Relaxed surfaces of Mg2BeCu3 (P63/mmc)

Miller indices refer to the conventional cell with roughly a = 4.8 Å, c = 7.7 Å. A slab's termination, or an adsorbate's site, needn't be the most stable one. Unless it was free, the lattice is the bulk crystal's, which may come from another functional.

A (10-10) slab (6 Be, 18 Cu and 12 Mg atoms), relaxed in PBEsol:
36
Lattice="4.9286 0 0 0 7.5117 0 0 0 25.702" pbc="T T F"
Mg 0 4.132 7.136
Mg 0 7.135 7.136
Cu 2.464 5.634 7.233
Cu 1.218 1.878 7.949
Cu 3.71 1.878 7.949
Be 2.464 0.01 8.513
Be 2.464 3.746 8.513
Cu 1.232 5.634 9.307
Cu 3.697 5.634 9.307
Mg 0 0.452 10.016
Cu 2.464 1.878 10.025
Mg 0 3.304 10.016
Mg 2.464 4.21 11.434
Cu 0 5.634 11.431
Mg 2.464 7.057 11.434
Cu 1.229 1.878 12.147
Cu 3.7 1.878 12.147
Be 0 0 12.851
Be 0 3.756 12.851
Cu 1.229 5.634 13.555
Cu 3.7 5.634 13.555
Mg 2.464 0.454 14.268
Cu 0 1.878 14.271
Mg 2.464 3.302 14.268
Mg 0 4.208 15.686
Cu 2.464 5.634 15.677
Mg 0 7.06 15.686
Cu 1.232 1.878 16.395
Cu 3.697 1.878 16.395
Be 2.464 3.766 17.189
Be 2.464 7.502 17.189
Cu 1.218 5.634 17.753
Cu 3.71 5.634 17.753
Cu 2.464 1.878 18.469
Mg 0 0.376 18.566
Mg 0 3.379 18.566

A (0001) slab (4 Be, 12 Cu and 8 Mg atoms), relaxed in PBEsol with the first 8 atoms held:
24
Lattice="4.9286 0 0 -2.4643 4.2683 0 0 0 27.9208" pbc="T T F"
Be 0 0 11.371
Mg 0 2.846 11.827
Cu 1.23 0.71 13.249
Cu 3.699 0.71 13.249
Cu 2.464 2.849 13.249
Mg 0 2.846 14.672
Be 0 0 15.127
Mg 2.464 1.423 15.582
Mg 0 2.846 7.156
Be 0 0 7.717
Mg 2.464 1.423 7.997
Cu 0 1.422 9.493
Cu -1.233 3.557 9.493
Cu 1.233 3.557 9.493
Mg 2.464 1.423 10.901
Cu 0 1.421 17.037
Cu -1.234 3.558 17.037
Cu 1.234 3.558 17.037
Mg 2.464 1.423 18.383
Be 0 0 18.885
Mg 0 2.846 19.491
Cu 1.232 0.712 20.638
Cu 3.696 0.712 20.638
Cu 2.464 2.845 20.638

A (10-12) slab (8 Be, 24 Cu and 16 Mg atoms), relaxed in PBEsol:
48
Lattice="4.9286 0 0 0 11.3709 0 0 0 25.3424" pbc="T T F"
Mg 0 2.452 7.268
Cu 1.252 0.047 7.638
Cu 3.677 0.047 7.638
Mg 2.464 8.832 7.78
Cu 0 5.212 8.132
Be 2.464 1.738 8.482
Be 0 7.419 8.494
Cu 0 9.682 8.797
Mg 2.464 5.971 8.886
Cu 1.237 3.503 9.382
Cu 3.692 3.503 9.382
Mg 0 0.957 9.807
Mg 2.464 10.655 10.006
Cu 1.236 8.143 10.289
Cu 3.693 8.143 10.289
Mg 0 5.62 10.685
Cu 2.464 1.92 10.807
Be 2.464 4.248 11.235
Be 0 9.898 11.238
Cu 2.464 6.549 11.707
Mg 0 2.877 11.876
Cu 1.225 0.307 12.218
Cu 3.703 0.307 12.218
Mg 2.464 9.14 12.543
Mg 0 7.505 12.8
Cu 1.239 4.967 13.124
Cu 3.689 4.967 13.124
Mg 2.464 2.397 13.467
Cu 0 10.096 13.635
Be 0 1.025 14.107
Be 2.464 6.747 14.105
Cu 0 3.354 14.535
Mg 2.464 11.024 14.658
Cu 1.228 8.501 15.053
Cu 3.7 8.501 15.053
Mg 0 5.99 15.337
Mg 2.464 4.316 15.536
Cu 1.228 1.77 15.96
Cu 3.701 1.77 15.96
Cu 2.464 6.963 16.545
Mg 0 10.673 16.457
Be 2.464 9.225 16.848
Be 0 3.535 16.861
Cu 2.464 0.062 17.211
Mg 0 7.812 17.562
Cu 1.213 5.226 17.704
Cu 3.716 5.226 17.704
Mg 2.464 2.821 18.074

A (10-13) slab (10 Be, 30 Cu and 20 Mg atoms), relaxed in PBEsol with the first 19 atoms held:
60
Lattice="4.9286 0 0 2.4643 14.8455 0 0 0 24.9401" pbc="T T F"
Cu 3.699 12.726 10.58
Cu 6.158 12.726 10.58
Mg 2.464 0.443 10.727
Cu 4.929 4.075 11.301
Be 2.464 7.482 11.479
Cu 4.929 10.89 11.658
Mg 2.464 14.522 12.232
Cu 1.23 2.238 12.379
Cu 3.699 2.238 12.379
Mg 2.464 4.798 12.526
Mg 4.929 6.486 12.592
Be 4.929 13.064 12.559
Cu 3.694 9.045 12.74
Cu 6.163 9.045 12.74
Mg 2.464 11.607 12.886
Cu 2.464 0.394 13.461
Be 4.929 3.801 13.639
Cu 2.464 7.208 13.818
Mg 4.929 10.84 14.392
Be 4.929 0.03 7.441
Cu 2.462 3.5 7.557
Mg 4.929 7.077 7.875
Mg 2.464 12.102 8.15
Mg 4.929 13.938 8.132
Cu 3.715 9.64 8.209
Cu 6.142 9.641 8.209
Be 2.464 5.575 8.32
Cu 1.245 1.566 8.426
Cu 3.683 1.566 8.426
Mg 4.928 4.065 8.435
Cu 2.464 7.721 9.053
Be 4.927 11.223 9.281
Cu 2.465 14.554 9.547
Mg 2.464 3.373 10.113
Cu 1.227 5.925 10.215
Cu 3.703 5.925 10.213
Be 4.929 1.925 10.362
Mg 4.929 8.46 10.385
Mg 2.465 10.181 10.466
Mg 4.928 1.14 14.636
Cu 3.705 13.411 14.563
Cu 6.152 13.411 14.562
Mg 2.464 2.834 14.732
Be 2.463 9.387 14.728
Cu 1.237 5.367 14.906
Cu 3.69 5.367 14.906
Mg 4.928 7.909 15.001
Cu 2.464 11.59 15.674
Be 2.466 0.087 15.86
Cu 4.929 3.584 16.076
Cu 3.703 9.72 16.618
Cu 6.154 9.721 16.618
Mg 2.464 7.212 16.673
Be 4.926 5.725 16.806
Cu 1.254 1.677 16.915
Cu 3.675 1.678 16.916
Mg 4.928 12.218 16.867
Mg 2.464 14.115 16.908
Mg 2.464 4.226 17.251
Cu 4.929 7.806 17.557

A (11-22) slab (10 Be, 30 Cu and 20 Mg atoms), relaxed in PBEsol:
60
Lattice="8.5365 0 0 0 8.9842 0 0 0 24.6219" pbc="T T F"
Cu 1.406 4.73 7.432
Mg 7.044 1.309 7.943
Mg 5.742 5.784 7.918
Mg 1.487 2.13 8.319
Cu 3.551 4.026 8.254
Cu 7.831 4.091 8.27
Be 8.533 6.265 8.281
Cu 0.686 8.529 8.305
Cu 4.911 8.635 8.313
Be 4.307 1.802 8.364
Mg 2.837 6.69 8.365
Cu 5.701 3.346 9.208
Cu 7.083 7.796 9.179
Mg 2.826 0.053 10.023
Mg 1.434 4.515 10.056
Be 8.534 0.447 10.232
Cu 7.834 2.669 10.239
Cu 4.945 7.149 10.225
Cu 3.555 2.681 10.291
Be 4.276 4.923 10.25
Cu 0.699 7.157 10.288
Mg 5.696 0.804 10.545
Mg 7.108 5.309 10.528
Cu 1.418 2.004 11.293
Cu 2.842 6.486 11.287
Mg 5.69 3.198 12.044
Mg 7.113 7.689 12.053
Cu 3.555 1.322 12.333
Cu 7.831 1.329 12.279
Be 0 3.577 12.311
Cu 0.706 5.824 12.343
Cu 4.982 5.831 12.289
Be 4.268 8.069 12.311
Mg 2.847 3.955 12.578
Mg 1.424 8.449 12.569
Cu 5.694 0.668 13.335
Cu 7.119 5.15 13.329
Mg 1.429 1.845 14.093
Mg 2.84 6.35 14.077
Cu 4.981 4.473 14.331
Cu 7.837 8.981 14.334
Cu 3.592 0.005 14.397
Be 4.26 2.231 14.372
Cu 0.703 4.484 14.383
Be 0.003 6.706 14.39
Mg 7.102 2.639 14.566
Mg 5.711 7.101 14.599
Cu 2.835 3.807 15.414
Cu 1.454 8.342 15.443
Mg 5.7 0.463 16.257
Be 0.003 0.888 16.341
Mg 7.05 5.023 16.303
Be 4.23 5.351 16.258
Cu 3.626 7.503 16.309
Cu 7.851 7.609 16.317
Cu 0.706 3.063 16.352
Cu 4.986 3.127 16.368
Mg 2.794 1.37 16.703
Mg 1.493 5.845 16.678
Cu 7.131 2.423 17.19

A (21-30) slab (14 Be, 42 Cu and 28 Mg atoms), relaxed in PBEsol:
84
Lattice="7.5117 0 0 0 13.0398 0 0 0 26.6825" pbc="T T F"
Cu 5.634 9.981 7.372
Cu 1.878 8.469 7.615
Mg 4.118 12.222 7.986
Mg 7.15 12.222 7.986
Cu 1.878 10.782 8.387
Be 3.757 9.388 8.556
Be 7.511 9.388 8.556
Cu 5.634 1.357 8.886
Cu 5.634 8.001 8.868
Mg 0.391 6.594 8.992
Mg 3.365 6.594 8.992
Cu 1.878 0.016 9.162
Mg 4.158 3.639 9.541
Mg 7.11 3.639 9.541
Cu 5.634 10.287 9.669
Cu 1.878 8.876 9.91
Cu 1.878 2.339 9.954
Be 0.007 0.966 10.123
Be 3.748 0.966 10.123
Cu 5.634 5.984 10.273
Cu 1.878 4.709 10.512
Cu 5.634 12.591 10.47
Mg 0.453 11.212 10.715
Mg 3.302 11.212 10.715
Mg 4.213 8.377 11.212
Mg 7.054 8.377 11.212
Cu 5.634 1.873 11.253
Cu 1.878 0.486 11.532
Cu 1.878 6.979 11.459
Be 3.759 5.573 11.63
Be 7.508 5.573 11.63
Cu 5.634 4.195 12.007
Cu 5.634 10.721 12.03
Mg 0.453 2.804 12.286
Mg 3.303 2.804 12.286
Cu 1.878 9.307 12.282
Cu 5.634 6.512 12.724
Mg 4.209 0.034 12.846
Mg 7.059 0.034 12.846
Cu 1.878 5.092 12.996
Cu 1.878 11.646 13.095
Be 0 10.246 13.341
Be 3.756 10.246 13.341
Cu 5.634 8.845 13.588
Cu 5.634 2.359 13.687
Mg 0.453 7.417 13.837
Mg 3.303 7.417 13.837
Cu 1.878 0.939 13.959
Mg 4.209 4.647 14.396
Mg 7.059 4.647 14.396
Cu 5.634 11.184 14.401
Cu 1.878 3.256 14.676
Cu 1.878 9.77 14.653
Be 0.003 1.878 15.053
Be 3.753 1.878 15.053
Cu 5.634 0.473 15.224
Cu 5.634 6.965 15.151
Cu 1.878 5.578 15.429
Mg 0.458 12.114 15.471
Mg 3.298 12.114 15.471
Mg 4.209 9.279 15.968
Mg 7.058 9.279 15.968
Cu 5.634 2.742 16.171
Cu 1.878 7.9 16.212
Cu 1.878 1.467 16.41
Be 3.763 6.485 16.559
Be 7.504 6.485 16.559
Cu 5.634 5.113 16.729
Cu 5.634 11.615 16.773
Cu 1.878 10.204 17.013
Mg 0.402 3.813 17.142
Mg 3.354 3.813 17.142
Cu 5.634 7.435 17.521
Mg 4.147 0.858 17.691
Mg 7.121 0.858 17.691
Cu 1.878 6.094 17.797
Cu 1.878 12.49 17.815
Be 0.001 11.103 18.126
Be 3.755 11.103 18.126
Cu 5.634 9.709 18.295
Mg 0.362 8.269 18.697
Mg 3.394 8.269 18.697
Cu 5.634 12.022 19.067
Cu 1.878 10.51 19.311

A (20-23) slab (14 Be, 42 Cu and 28 Mg atoms), relaxed in PBEsol with the first 31 atoms held:
84
Lattice="4.9286 0 0 2.4643 19.7399 0 0 0 25.7389" pbc="T T F"
Cu 4.929 6.225 11.108
Cu 3.694 16.092 11.111
Cu 6.163 16.092 11.111
Be 4.929 8.575 11.245
Cu 1.235 1.058 11.379
Cu 3.694 1.058 11.379
Cu 4.929 10.925 11.383
Mg 4.929 13.626 11.811
Mg 2.464 7.306 12.033
Be 2.464 2.948 12.057
Mg 4.929 18.33 12.082
Mg 2.464 12.01 12.303
Cu 1.235 4.838 12.735
Cu 3.694 4.838 12.735
Cu 2.464 14.711 12.732
Be 2.464 17.061 12.869
Cu 1.23 9.544 13.004
Cu 3.699 9.544 13.004
Cu 2.464 19.411 13.007
Mg 4.929 2.372 13.436
Mg 4.929 7.076 13.706
Be 4.929 11.434 13.682
Mg 4.929 15.791 13.657
Mg 2.464 0.756 13.928
Cu 2.464 3.456 14.356
Cu 3.699 13.323 14.359
Cu 6.158 13.323 14.359
Be 2.464 5.807 14.494
Cu 2.464 8.157 14.631
Cu 3.694 18.03 14.628
Cu 6.163 18.03 14.628
Mg 2.467 1.571 7.236
Mg 2.464 6.226 7.52
Cu 2.465 9.112 8.037
Cu 3.686 18.947 8.011
Cu 6.174 18.947 8.011
Cu 1.214 3.891 8.203
Cu 3.716 3.892 8.203
Be 2.461 11.307 8.224
Cu 2.465 13.723 8.304
Mg 2.466 16.424 8.432
Mg 4.928 10.036 8.604
Mg 4.93 1.404 8.849
Be 4.93 5.701 8.822
Mg 4.929 14.647 8.972
Cu 1.221 7.585 9.469
Cu 3.708 7.585 9.468
Cu 4.93 17.438 9.461
Be 2.465 0.088 9.665
Cu 2.465 2.452 9.763
Cu 3.709 12.287 9.78
Cu 6.147 12.288 9.78
Mg 2.465 5.145 10.24
Mg 2.465 18.526 10.433
Mg 2.463 9.826 10.511
Be 2.462 14.223 10.458
Mg 4.928 3.531 10.709
Mg 2.465 10.857 15.038
Mg 4.93 4.554 15.229
Be 4.93 0.143 15.304
Mg 2.464 15.596 15.336
Mg 4.929 9.243 15.5
Cu 1.248 2.085 15.957
Cu 3.68 2.086 15.958
Cu 4.928 11.942 15.985
Be 4.929 14.281 16.106
Cu 4.927 16.661 16.207
Cu 1.246 6.8 16.276
Cu 3.685 6.801 16.276
Mg 4.928 19.429 16.817
Be 2.463 8.688 16.916
Mg 2.464 12.998 16.9
Mg 2.465 4.344 17.13
Mg 2.464 17.701 17.429
Cu 4.928 0.688 17.454
Be 4.932 3.083 17.503
Cu 3.68 10.499 17.54
Cu 6.178 10.501 17.539
Cu 4.93 5.276 17.703
Cu 3.671 15.207 17.802
Cu 6.186 15.209 17.802
Mg 4.933 8.163 18.221
Be 4.927 16.944 18.322
Mg 4.927 12.866 18.517

A (10-13) slab (20 Be, 60 Cu and 40 Mg atoms), relaxed in PBEsol:
120
Lattice="9.8571 0 0 2.4643 14.8455 0 0 0 25.1185" pbc="T T F"
Be 0.003 0.002 7.453
Cu 2.465 3.473 7.569
Cu 7.389 3.467 7.568
Mg 9.864 7.047 7.869
Mg 4.921 7.056 7.861
Mg 2.465 12.079 8.133
Cu 3.713 9.618 8.197
Cu 6.138 9.598 8.204
Cu 8.649 9.597 8.205
Cu 11.073 9.618 8.197
Mg 7.395 12.003 8.215
Mg 4.931 13.922 8.191
Mg 9.856 13.923 8.192
Be 7.382 5.548 8.307
Be 2.475 5.554 8.31
Cu 1.252 1.535 8.439
Cu 8.608 1.535 8.44
Mg 9.858 4.036 8.435
Mg 4.928 4.069 8.448
Cu 3.691 1.568 8.514
Cu 6.166 1.568 8.517
Cu 2.465 7.701 9.044
Cu 7.391 7.688 9.032
Be 4.917 11.197 9.257
Be 9.868 11.197 9.258
Cu 7.394 14.535 9.44
Cu 2.465 14.539 9.567
Mg 2.454 3.362 10.129
Mg 7.403 3.365 10.131
Cu 1.225 5.906 10.199
Cu 3.702 5.904 10.209
Cu 6.156 5.905 10.212
Cu 8.633 5.905 10.198
Be 4.928 1.888 10.39
Be 9.859 1.901 10.373
Mg 4.925 8.447 10.383
Mg 9.861 8.449 10.382
Mg 7.393 10.133 10.48
Mg 2.466 10.176 10.463
Cu 6.144 12.717 10.526
Cu 8.642 12.718 10.528
Cu 3.702 12.702 10.577
Cu 11.085 12.702 10.578
Mg 2.46 0.415 10.746
Mg 7.397 0.417 10.748
Cu 4.929 4.059 11.303
Cu 9.856 4.06 11.295
Be 2.466 7.47 11.442
Be 7.392 7.474 11.451
Cu 4.932 10.889 11.644
Cu 9.853 10.888 11.644
Mg 7.392 14.508 12.206
Mg 2.464 14.498 12.26
Cu 1.224 2.232 12.376
Cu 3.705 2.231 12.383
Cu 6.153 2.233 12.384
Cu 8.633 2.234 12.378
Mg 2.466 4.815 12.541
Mg 7.391 4.82 12.546
Mg 4.927 6.468 12.577
Mg 9.859 6.463 12.572
Be 4.929 13.064 12.559
Be 9.857 13.064 12.559
Cu 8.617 9.049 12.74
Cu 3.688 9.052 12.736
Cu 6.169 9.051 12.743
Cu 11.097 9.05 12.734
Mg 2.465 11.621 12.912
Mg 7.393 11.631 12.858
Cu 2.461 0.394 13.474
Cu 7.396 0.395 13.475
Be 4.927 3.813 13.676
Be 9.858 3.809 13.667
Cu 2.464 7.224 13.816
Cu 7.394 7.223 13.824
Mg 4.932 10.868 14.372
Mg 9.853 10.866 14.371
Cu 6.156 13.427 14.541
Cu 8.629 13.427 14.541
Mg 9.857 1.15 14.639
Cu 3.713 13.412 14.593
Cu 11.072 13.411 14.59
Mg 4.927 1.107 14.655
Mg 2.467 2.836 14.735
Mg 7.389 2.834 14.737
Be 2.465 9.395 14.728
Be 7.391 9.382 14.745
Cu 1.237 5.378 14.907
Cu 3.691 5.379 14.91
Cu 6.167 5.378 14.92
Cu 8.617 5.378 14.92
Mg 4.939 7.921 14.989
Mg 9.847 7.918 14.988
Cu 7.392 11.59 15.551
Cu 2.463 11.594 15.678
Be 2.476 0.087 15.862
Be 7.382 0.086 15.86
Cu 4.928 3.582 16.075
Cu 9.859 3.595 16.087
Cu 3.702 9.715 16.604
Cu 11.084 9.715 16.601
Mg 2.465 7.214 16.67
Mg 7.392 7.247 16.684
Cu 6.141 9.748 16.68
Cu 8.642 9.748 16.678
Be 4.918 5.73 16.809
Be 9.868 5.735 16.811
Cu 1.255 1.685 16.914
Cu 3.68 1.665 16.921
Cu 6.177 1.665 16.921
Cu 8.601 1.687 16.913
Mg 4.926 12.206 16.927
Mg 9.858 12.205 16.926
Mg 2.463 14.125 16.903
Mg 7.392 14.05 16.986
Mg 7.386 4.236 17.25
Mg 2.472 4.227 17.257
Cu 4.928 7.81 17.549
Cu 9.861 7.816 17.55
Be 7.39 11.281 17.666
